Relaxed structures: P21/m Ir4Si5(001) on P42/mnm MoO2(101)

4 cells of Ir4Si5(001) on 3 of MoO2(101), with [100] along [10-1]; the film is strained by +2.0% and −4.8% in the plane and +0.8% along its normal. The learned potential PET-MAD placed the film on the substrate, for up to three pairs of terminations. DFT then relaxed up to 6 Å on each side of the interface, with the rest of the substrate held and the rest of the film rigid, and the same atoms of each slab alone.

The interface (32 Ir, 30 Mo, 60 O and 40 Si atoms), relaxed in r2SCAN+rVV10:
162
Lattice="0 5.6079 0 -14.7359 0 0 0 0 38.4" pbc="T T F"
O -13.614 1.42 7.599
O -8.702 1.42 7.599
O -3.791 1.42 7.599
O -13.398 4.228 7.6
O -8.486 4.228 7.6
O -3.574 4.228 7.6
Mo -12.435 2.648 8.337
Mo -7.523 2.648 8.337
Mo -2.611 2.648 8.337
Mo -14.575 5.453 8.338
Mo -9.663 5.453 8.338
Mo -4.751 5.453 8.338
O -11.18 1.129 8.798
O -6.268 1.129 8.798
O -1.356 1.129 8.798
O -10.923 3.932 8.796
O -6.011 3.932 8.796
O -1.099 3.932 8.796
O -13.36 3.062 9.948
O -8.448 3.062 9.948
O -3.536 3.062 9.948
O -13.655 0.258 9.951
O -8.743 0.258 9.951
O -3.831 0.258 9.951
Mo -12.216 1.494 10.511
Mo -7.304 1.494 10.511
Mo -2.392 1.494 10.511
Mo -9.886 4.297 10.507
Mo -4.974 4.297 10.507
Mo -0.062 4.297 10.507
O -10.812 2.633 11.268
O -5.9 2.633 11.268
O -0.988 2.633 11.268
O -11.289 5.438 11.269
O -6.377 5.438 11.269
O -1.465 5.438 11.269
O -13.261 1.468 12.297
O -8.349 1.468 12.297
O -3.437 1.468 12.297
O -13.751 4.268 12.299
O -8.839 4.268 12.299
O -3.927 4.268 12.299
Mo -9.824 2.611 13.043
Mo -4.912 2.611 13.043
Mo 0 2.611 13.043
Mo -12.28 5.415 13.043
Mo -7.368 5.415 13.043
Mo -2.456 5.415 13.043
O -5.948 1.01 13.617
O -1.07 1.03 13.592
O -10.911 1.051 13.588
O -11.22 3.831 13.594
O -6.318 3.817 13.615
O -1.39 3.831 13.588
O -13.355 0.224 14.66
O -8.423 0.249 14.688
O -3.462 0.234 14.718
O -13.694 3.006 14.678
O -3.847 3.047 14.695
O -8.785 3.069 14.708
Mo -9.903 1.496 15.25
Mo -12.273 4.251 15.21
Mo -7.329 4.272 15.232
Mo -0.071 1.443 15.261
Mo -4.907 1.464 15.253
Mo -2.346 4.271 15.26
O -0.878 5.319 15.931
O -10.884 5.451 15.866
O -6.41 2.546 15.958
O -1.53 2.554 16.01
O -5.79 5.326 15.963
O -11.369 2.608 16.053
O -8.931 1.465 17.026
O -13.228 4.205 16.995
O -13.873 1.429 17.073
O -3.951 1.448 17.148
O -3.213 4.229 17.116
O -8.447 4.212 17.24
Mo -9.877 5.31 17.64
Mo -7.419 2.576 17.703
Mo -4.824 5.16 17.767
Mo -2.504 2.515 17.948
Mo -12.505 2.595 17.898
Mo -14.523 5.269 17.992
O -1.553 0.707 18.141
O -5.967 3.805 18.099
O -11.506 0.889 18.17
O -6.376 0.939 18.162
O -0.805 3.538 18.475
O -10.911 3.729 18.454
Si -12.63 0.421 19.408
Si -1.935 0.474 19.722
Si -5.873 0.679 19.722
Si -9.24 0.489 19.816
Si -3.84 3.4 20.107
Si -0.166 3.401 20.095
Si -11.042 3.523 20.178
Si -7.429 3.397 20.41
Ir -12.974 2.299 20.826
Ir -3.816 0.003 20.957
Ir -0.03 0.031 20.972
Ir -2.004 2.299 21.09
Ir -11.208 0.045 21.242
Ir -9.347 2.303 21.203
Ir -7.446 0.023 21.275
Ir -5.535 2.275 21.288
Si -13.018 4.385 22.055
Si -1.906 4.5 22.051
Si -9.333 4.491 22.207
Si -5.579 4.458 22.193
Si -0.094 1.629 22.85
Si -11.142 1.699 23.012
Si -3.736 1.67 22.963
Si -7.433 1.701 23.052
Ir -13.039 2.83 23.811
Ir -3.73 5.073 23.842
Ir -0.083 5.059 23.831
Ir -9.283 2.859 23.948
Ir -1.891 2.855 23.851
Ir -11.148 5.061 23.936
Ir -7.447 5.077 23.95
Ir -5.566 2.871 23.978
Si -13.001 0.643 24.779
Si -9.311 0.633 24.812
Si -5.57 0.631 24.8
Si -1.894 0.663 24.767
Si -11.126 3.405 25.631
Si -7.442 3.405 25.631
Si -3.758 3.405 25.631
Si -0.074 3.405 25.631
Ir -11.129 0.043 26.698
Ir -7.444 0.043 26.698
Ir -3.761 0.043 26.698
Ir -0.077 0.043 26.698
Ir -12.97 2.196 26.668
Ir -9.287 2.196 26.668
Ir -5.603 2.196 26.668
Ir -1.919 2.196 26.668
Si -12.968 4.428 27.3
Si -9.284 4.428 27.3
Si -5.601 4.428 27.3
Si -1.917 4.428 27.3
Si -11.126 1.862 28.305
Si -7.442 1.862 28.305
Si -3.758 1.862 28.305
Si -0.074 1.862 28.305
Si -11.128 4.886 29.07
Si -7.444 4.886 29.07
Si -3.76 4.886 29.07
Si -0.076 4.886 29.07
Ir -12.97 3.401 29.411
Ir -9.286 3.401 29.411
Ir -5.602 3.401 29.411
Ir -1.918 3.401 29.411
Ir -11.127 1.116 30.495
Ir -7.443 1.116 30.495
Ir -3.759 1.116 30.495
Ir -0.075 1.116 30.495
Si -12.967 5.338 30.825
Si -9.283 5.338 30.825
Si -5.599 5.338 30.825
Si -1.915 5.338 30.825

The strained slab of P21/m Ir4Si5(001) alone (32 Ir and 40 Si atoms), relaxed in r2SCAN+rVV10:
72
Lattice="0 5.6079 0 -14.7359 0 0 0 0 25.6" pbc="T T F"
Si -12.988 0.461 7.213
Si -9.305 0.461 7.213
Si -5.621 0.461 7.213
Si -1.937 0.461 7.213
Si -11.147 3.412 8.076
Si -7.463 3.412 8.076
Si -3.779 3.412 8.076
Si -0.095 3.412 8.076
Ir -11.147 0.052 8.677
Ir -7.463 0.052 8.677
Ir -3.779 0.052 8.677
Ir -0.095 0.052 8.677
Ir -12.989 2.237 8.772
Ir -9.305 2.237 8.772
Ir -5.621 2.237 8.772
Ir -1.937 2.237 8.772
Si -12.989 4.451 9.745
Si -9.305 4.451 9.745
Si -5.621 4.451 9.745
Si -1.937 4.451 9.745
Si -11.147 1.644 10.568
Si -7.463 1.644 10.568
Si -3.779 1.644 10.568
Si -0.095 1.644 10.568
Ir -12.989 2.842 11.515
Ir -9.305 2.842 11.515
Ir -5.621 2.842 11.515
Ir -1.937 2.842 11.515
Ir -11.147 5.048 11.489
Ir -7.463 5.048 11.489
Ir -3.779 5.048 11.489
Ir -0.095 5.048 11.489
Si -12.989 0.632 12.386
Si -9.305 0.632 12.386
Si -5.621 0.632 12.386
Si -1.937 0.632 12.386
Si -11.147 3.385 13.23
Si -7.463 3.385 13.23
Si -3.779 3.385 13.23
Si -0.095 3.385 13.23
Ir -11.149 0.023 14.297
Ir -7.465 0.023 14.297
Ir -3.781 0.023 14.297
Ir -0.097 0.023 14.297
Ir -12.991 2.176 14.266
Ir -9.307 2.176 14.266
Ir -5.623 2.176 14.266
Ir -1.939 2.176 14.266
Si -12.989 4.408 14.899
Si -9.305 4.408 14.899
Si -5.621 4.408 14.899
Si -1.937 4.408 14.899
Si -11.146 1.842 15.904
Si -7.462 1.842 15.904
Si -3.778 1.842 15.904
Si -0.094 1.842 15.904
Si -11.148 4.866 16.668
Si -7.464 4.866 16.668
Si -3.78 4.866 16.668
Si -0.096 4.866 16.668
Ir -12.99 3.381 17.009
Ir -9.306 3.381 17.009
Ir -5.622 3.381 17.009
Ir -1.938 3.381 17.009
Ir -11.147 1.096 18.093
Ir -7.463 1.096 18.093
Ir -3.779 1.096 18.093
Ir -0.095 1.096 18.093
Si -12.988 5.318 18.423
Si -9.304 5.318 18.423
Si -5.62 5.318 18.423
Si -1.936 5.318 18.423

The interface (32 Ir, 30 Mo, 60 O and 40 Si atoms), relaxed in r2SCAN+rVV10:
162
Lattice="0 5.6079 0 -14.7359 0 0 0 0 38.4" pbc="T T F"
O -13.614 1.42 7.403
O -8.702 1.42 7.403
O -3.791 1.42 7.403
O -13.398 4.228 7.404
O -8.486 4.228 7.404
O -3.574 4.228 7.404
Mo -12.435 2.648 8.141
Mo -7.523 2.648 8.141
Mo -2.611 2.648 8.141
Mo -14.575 5.453 8.142
Mo -9.663 5.453 8.142
Mo -4.751 5.453 8.142
O -11.18 1.129 8.602
O -6.268 1.129 8.602
O -1.356 1.129 8.602
O -10.923 3.932 8.601
O -6.011 3.932 8.601
O -1.099 3.932 8.601
O -13.655 0.258 9.755
O -8.743 0.258 9.755
O -3.831 0.258 9.755
O -13.36 3.062 9.752
O -8.448 3.062 9.752
O -3.536 3.062 9.752
Mo -12.216 1.494 10.315
Mo -7.304 1.494 10.315
Mo -2.392 1.494 10.315
Mo -9.886 4.297 10.312
Mo -4.974 4.297 10.312
Mo -0.062 4.297 10.312
O -10.812 2.633 11.072
O -5.9 2.633 11.072
O -0.988 2.633 11.072
O -11.289 5.438 11.073
O -6.377 5.438 11.073
O -1.465 5.438 11.073
O -13.261 1.468 12.101
O -8.349 1.468 12.101
O -3.437 1.468 12.101
O -13.751 4.268 12.103
O -8.839 4.268 12.103
O -3.927 4.268 12.103
Mo -9.824 2.611 12.847
Mo -4.912 2.611 12.847
Mo 0 2.611 12.847
Mo -12.28 5.415 12.847
Mo -7.368 5.415 12.847
Mo -2.456 5.415 12.847
O -10.885 1.032 13.421
O -5.985 1.041 13.4
O -1.059 1.028 13.423
O -11.216 3.833 13.401
O -6.292 3.838 13.38
O -1.399 3.827 13.41
O -13.33 0.238 14.494
O -8.408 0.246 14.497
O -3.513 0.241 14.483
O -13.679 3.033 14.484
O -8.757 3.039 14.47
O -3.868 3.043 14.486
Mo -12.253 4.257 15.042
Mo -7.307 4.269 15.014
Mo -2.431 4.275 15.04
Mo -9.858 1.483 15.081
Mo -4.992 1.492 15.055
Mo -0.008 1.458 15.07
O -11.341 2.57 15.78
O -6.44 2.593 15.8
O -1.553 2.556 15.819
O -10.769 5.369 15.763
O -5.839 5.392 15.756
O -0.933 5.356 15.752
O -4.015 1.449 16.823
O -13.25 4.231 16.809
O -3.446 4.214 16.837
O -8.263 4.259 16.76
O -13.738 1.472 16.914
O -8.851 1.531 16.92
Mo -9.723 5.171 17.529
Mo -2.484 2.348 17.605
Mo -4.829 5.248 17.597
Mo -0.014 5.159 17.625
Mo -12.304 2.579 17.724
Mo -7.475 2.627 17.776
O -1.433 0.96 17.913
O -10.862 3.753 17.922
O -6.446 0.926 18.098
O -5.956 3.746 18.066
O -1.194 3.73 18.056
O -11.161 0.893 18.181
Si -7.147 0.49 19.581
Si -3.507 0.148 19.729
Si -10.995 0.304 19.773
Si -14.438 0.443 19.817
Ir -12.812 4.403 20.043
Ir -5.499 4.416 20.043
Ir -1.509 4.433 20.028
Ir -8.879 4.593 19.958
Ir -3.455 2.156 21.062
Ir -7.224 2.33 21.079
Ir -14.531 2.243 21.21
Ir -10.964 2.23 21.205
Si -5.365 0.737 21.471
Si -1.63 0.689 21.503
Si -9.046 0.799 21.477
Si -12.73 0.684 21.577
Si -9.067 3.839 22.228
Si -12.728 3.808 22.29
Si -5.35 3.829 22.282
Si -1.678 3.821 22.259
Si -3.522 1.241 23.23
Si -7.2 1.254 23.218
Si -14.584 1.225 23.314
Si -10.871 1.232 23.297
Ir -12.722 0.018 23.903
Ir -9.025 0.027 23.862
Ir -5.366 0.043 23.865
Ir -1.7 0.019 23.887
Ir -14.576 3.455 23.907
Ir -10.873 3.463 23.908
Ir -7.209 3.457 23.887
Ir -3.522 3.454 23.866
Si -12.729 2.232 24.96
Si -9.045 2.232 24.96
Si -5.361 2.232 24.96
Si -1.677 2.232 24.96
Si -14.572 4.983 25.782
Si -10.888 4.983 25.782
Si -7.204 4.983 25.782
Si -3.52 4.983 25.782
Ir -14.573 2.755 26.64
Ir -10.889 2.755 26.64
Ir -7.205 2.755 26.64
Ir -3.521 2.755 26.64
Ir -12.73 0.561 26.696
Ir -9.046 0.561 26.696
Ir -5.362 0.561 26.696
Ir -1.678 0.561 26.696
Si -12.73 3.954 27.591
Si -9.046 3.954 27.591
Si -5.362 3.954 27.591
Si -1.678 3.954 27.591
Si -14.573 1.129 28.437
Si -10.889 1.129 28.437
Si -7.205 1.129 28.437
Si -3.521 1.129 28.437
Ir -14.574 3.395 29.382
Ir -10.89 3.395 29.382
Ir -7.206 3.395 29.382
Ir -3.522 3.395 29.382
Ir -12.731 5.553 29.504
Ir -9.047 5.553 29.504
Ir -5.363 5.553 29.504
Ir -1.679 5.553 29.504
Si -12.73 2.201 30.053
Si -9.046 2.201 30.053
Si -5.362 2.201 30.053
Si -1.678 2.201 30.053
Si -14.573 5.094 31.003
Si -10.889 5.094 31.003
Si -7.205 5.094 31.003
Si -3.521 5.094 31.003

The strained slab of P21/m Ir4Si5(001) alone (32 Ir and 40 Si atoms), relaxed in r2SCAN+rVV10:
72
Lattice="0 5.6079 0 -14.7359 0 0 0 0 25.6" pbc="T T F"
Si -14.587 0.563 7.058
Si -7.219 0.562 7.058
Si -10.903 0.121 7.256
Si -3.535 0.121 7.256
Ir -12.934 4.585 7.525
Ir -8.872 4.585 7.525
Ir -5.566 4.585 7.525
Ir -1.504 4.585 7.525
Ir -10.903 2.19 8.62
Ir -3.535 2.19 8.62
Ir -14.587 2.355 8.625
Ir -7.219 2.354 8.625
Si -12.784 0.798 8.95
Si -9.022 0.798 8.95
Si -5.416 0.798 8.95
Si -1.654 0.798 8.95
Si -12.736 3.819 9.707
Si -9.069 3.819 9.706
Si -5.368 3.818 9.707
Si -1.701 3.819 9.706
Si -10.903 1.235 10.725
Si -3.535 1.235 10.725
Si -14.587 1.257 10.722
Si -7.219 1.257 10.722
Ir -12.75 0.035 11.321
Ir -9.056 0.035 11.32
Ir -5.382 0.035 11.32
Ir -1.688 0.035 11.321
Ir -10.902 3.469 11.338
Ir -3.534 3.469 11.338
Ir -14.586 3.469 11.36
Ir -7.219 3.469 11.36
Si -12.744 2.245 12.411
Si -9.06 2.245 12.411
Si -5.376 2.245 12.411
Si -1.692 2.245 12.411
Si -14.587 4.996 13.233
Si -10.903 4.996 13.233
Si -7.219 4.996 13.233
Si -3.535 4.996 13.233
Ir -12.745 0.574 14.148
Ir -9.061 0.574 14.148
Ir -5.377 0.574 14.148
Ir -1.693 0.574 14.148
Ir -14.588 2.767 14.091
Ir -10.904 2.767 14.091
Ir -7.22 2.767 14.091
Ir -3.536 2.767 14.091
Si -12.745 3.966 15.042
Si -9.061 3.966 15.042
Si -5.377 3.966 15.042
Si -1.693 3.966 15.042
Si -14.588 1.142 15.888
Si -10.903 1.142 15.888
Si -7.22 1.142 15.888
Si -3.535 1.142 15.888
Ir -14.589 3.408 16.833
Ir -10.905 3.408 16.833
Ir -7.221 3.408 16.833
Ir -3.537 3.408 16.833
Ir -12.746 5.566 16.956
Ir -9.062 5.566 16.956
Ir -5.378 5.566 16.956
Ir -1.694 5.566 16.956
Si -12.745 2.214 17.504
Si -9.061 2.214 17.504
Si -5.377 2.214 17.504
Si -1.693 2.214 17.504
Si -14.588 5.107 18.454
Si -10.904 5.107 18.454
Si -7.22 5.107 18.454
Si -3.536 5.107 18.454

The interface (32 Ir, 30 Mo, 60 O and 40 Si atoms), relaxed in r2SCAN+rVV10:
162
Lattice="0 5.6079 0 -14.7359 0 0 0 0 38.4" pbc="T T F"
O -13.614 1.42 7.636
O -8.702 1.42 7.636
O -3.791 1.42 7.636
O -13.398 4.228 7.637
O -8.486 4.228 7.637
O -3.574 4.228 7.637
Mo -12.435 2.648 8.374
Mo -7.523 2.648 8.374
Mo -2.611 2.648 8.374
Mo -14.575 5.453 8.374
Mo -9.663 5.453 8.374
Mo -4.751 5.453 8.374
O -11.18 1.129 8.835
O -6.268 1.129 8.835
O -1.356 1.129 8.835
O -10.923 3.932 8.833
O -6.011 3.932 8.833
O -1.099 3.932 8.833
O -13.655 0.258 9.987
O -8.743 0.258 9.987
O -3.831 0.258 9.987
O -13.36 3.062 9.985
O -8.448 3.062 9.985
O -3.536 3.062 9.985
Mo -12.216 1.494 10.547
Mo -7.304 1.494 10.547
Mo -2.392 1.494 10.547
Mo -9.886 4.297 10.544
Mo -4.974 4.297 10.544
Mo -0.062 4.297 10.544
O -10.812 2.633 11.305
O -5.9 2.633 11.305
O -0.988 2.633 11.305
O -11.289 5.438 11.306
O -6.377 5.438 11.306
O -1.465 5.438 11.306
O -13.261 1.468 12.334
O -8.349 1.468 12.334
O -3.437 1.468 12.334
O -13.751 4.268 12.335
O -8.839 4.268 12.335
O -3.927 4.268 12.335
Mo -9.824 2.611 13.08
Mo -4.912 2.611 13.08
Mo 0 2.611 13.08
Mo -12.28 5.415 13.08
Mo -7.368 5.415 13.08
Mo -2.456 5.415 13.08
O -10.877 1.022 13.625
O -1.059 1.027 13.645
O -11.222 3.824 13.606
O -1.404 3.821 13.641
O -5.984 1.038 13.661
O -6.301 3.836 13.663
O -13.315 0.247 14.721
O -3.514 0.228 14.726
O -8.41 0.256 14.725
O -13.694 3.048 14.708
O -8.767 3.043 14.731
O -3.865 3.054 14.726
Mo -12.224 4.274 15.246
Mo -9.875 1.463 15.275
Mo -4.941 1.482 15.292
Mo -0.046 1.484 15.298
Mo -2.433 4.242 15.272
Mo -7.335 4.296 15.28
O -10.716 5.315 15.944
O -11.382 2.536 15.985
O -1.547 2.546 16.015
O -0.917 5.343 15.981
O -5.878 5.416 16.056
O -6.4 2.615 16.154
O -13.198 4.234 16.99
O -3.941 1.43 17.092
O -13.784 1.469 17.089
O -8.947 1.488 17.11
O -8.305 4.271 17.095
O -3.406 4.189 17.181
Mo -7.535 2.556 17.831
Mo -14.683 5.187 17.77
Mo -4.74 5.374 17.811
Mo -12.289 2.551 17.865
Mo -9.832 5.261 17.902
Mo -2.384 2.49 18.041
O -11.336 0.904 18.075
O -1.344 0.927 18.201
O -6.53 1.021 18.242
O -10.951 3.735 18.209
O -0.929 3.709 18.173
O -6.038 3.934 18.73
Ir -4.071 0.706 20.027
Ir -7.702 0.88 19.986
Ir -0.452 0.731 20.066
Ir -11.382 0.829 20.061
Si -13.267 4.767 20.178
Si -5.966 4.751 20.211
Si -2.323 4.63 20.254
Si -9.475 4.808 20.313
Si -13.289 2.168 20.862
Si -2.307 2.175 20.921
Si -9.556 2.138 20.978
Si -5.838 2.016 21.066
Si -0.382 5.116 22.034
Si -11.437 5.151 22.021
Si -7.73 5.18 22.028
Si -4.054 5.14 22.059
Ir -13.269 3.896 22.542
Ir -5.907 3.898 22.492
Ir -9.572 3.926 22.552
Ir -2.226 3.887 22.613
Ir -11.43 1.747 22.708
Ir -4.044 1.739 22.742
Ir -0.362 1.727 22.682
Ir -7.753 1.757 22.714
Si -13.268 0.515 23.686
Si -9.598 0.53 23.708
Si -5.902 0.518 23.709
Si -2.189 0.518 23.698
Si -11.426 3.284 24.538
Si -7.741 3.285 24.547
Si -0.368 3.277 24.524
Si -4.06 3.285 24.56
Ir -11.425 1.068 25.425
Ir -7.741 1.068 25.425
Ir -4.057 1.068 25.425
Ir -0.373 1.068 25.425
Ir -13.268 4.474 25.427
Ir -9.584 4.474 25.427
Ir -5.9 4.474 25.427
Ir -2.216 4.474 25.427
Si -13.266 2.27 26.334
Si -9.582 2.27 26.334
Si -5.898 2.27 26.334
Si -2.214 2.27 26.334
Si -11.423 5.022 27.192
Si -7.739 5.022 27.192
Si -4.055 5.022 27.192
Si -0.371 5.022 27.192
Ir -11.424 1.693 28.176
Ir -7.74 1.693 28.176
Ir -4.056 1.693 28.176
Ir -0.372 1.693 28.176
Ir -13.266 3.821 28.189
Ir -9.582 3.821 28.189
Ir -5.898 3.821 28.189
Ir -2.214 3.821 28.189
Si -13.265 0.485 28.807
Si -9.581 0.485 28.807
Si -5.897 0.485 28.807
Si -2.213 0.485 28.807
Si -11.42 3.375 29.99
Si -7.736 3.375 29.99
Si -4.052 3.375 29.99
Si -0.368 3.375 29.99
Si -11.425 0.952 30.697
Si -7.742 0.952 30.697
Si -4.058 0.952 30.697
Si -0.373 0.952 30.697
Ir -13.269 5.038 30.773
Ir -9.585 5.038 30.773
Ir -5.901 5.038 30.773
Ir -2.217 5.038 30.773

The strained slab of P21/m Ir4Si5(001) alone (32 Ir and 40 Si atoms), relaxed in r2SCAN+rVV10:
72
Lattice="0 5.6079 0 -14.7359 0 0 0 0 24" pbc="T T F"
Ir -11.473 0.585 6.656
Ir -7.756 0.588 6.655
Ir -4.099 0.588 6.655
Ir -0.384 0.584 6.655
Si -13.296 4.662 6.747
Si -9.614 4.72 6.769
Si -5.928 4.673 6.753
Si -2.243 4.717 6.768
Si -13.296 2.155 7.439
Si -5.928 2.15 7.444
Si -9.614 2.122 7.457
Si -2.243 2.123 7.456
Si -11.466 5.087 8.62
Si -7.762 5.088 8.619
Si -4.094 5.088 8.619
Si -0.391 5.086 8.62
Ir -13.296 3.856 9.211
Ir -9.613 3.87 9.179
Ir -5.928 3.86 9.204
Ir -2.244 3.869 9.181
Ir -11.453 1.723 9.281
Ir -7.771 1.724 9.281
Ir -4.086 1.724 9.281
Ir -0.403 1.722 9.28
Si -13.296 0.5 10.258
Si -9.612 0.499 10.255
Si -5.928 0.5 10.257
Si -2.244 0.499 10.255
Si -11.452 3.248 11.115
Si -7.773 3.248 11.115
Si -4.085 3.248 11.115
Si -0.405 3.248 11.115
Ir -11.454 1.04 12.001
Ir -7.77 1.04 12.001
Ir -4.086 1.04 12.001
Ir -0.402 1.04 12.001
Ir -13.297 4.445 12.002
Ir -9.613 4.445 12.002
Ir -5.929 4.445 12.002
Ir -2.245 4.445 12.002
Si -13.295 2.241 12.91
Si -9.611 2.241 12.91
Si -5.928 2.241 12.91
Si -2.244 2.241 12.91
Si -11.452 4.993 13.768
Si -7.768 4.993 13.768
Si -4.084 4.993 13.768
Si -0.4 4.993 13.768
Ir -11.453 1.664 14.752
Ir -7.769 1.664 14.752
Ir -4.085 1.664 14.752
Ir -0.401 1.664 14.752
Ir -13.295 3.793 14.764
Ir -9.611 3.793 14.764
Ir -5.928 3.793 14.764
Ir -2.244 3.793 14.764
Si -13.294 0.456 15.382
Si -9.61 0.456 15.382
Si -5.926 0.456 15.382
Si -2.242 0.456 15.382
Si -11.45 3.347 16.566
Si -7.766 3.347 16.566
Si -4.082 3.347 16.566
Si -0.398 3.347 16.566
Si -11.454 0.923 17.272
Si -7.771 0.923 17.272
Si -4.087 0.923 17.272
Si -0.403 0.923 17.272
Ir -13.298 5.01 17.349
Ir -9.614 5.01 17.349
Ir -5.93 5.01 17.349
Ir -2.246 5.01 17.349
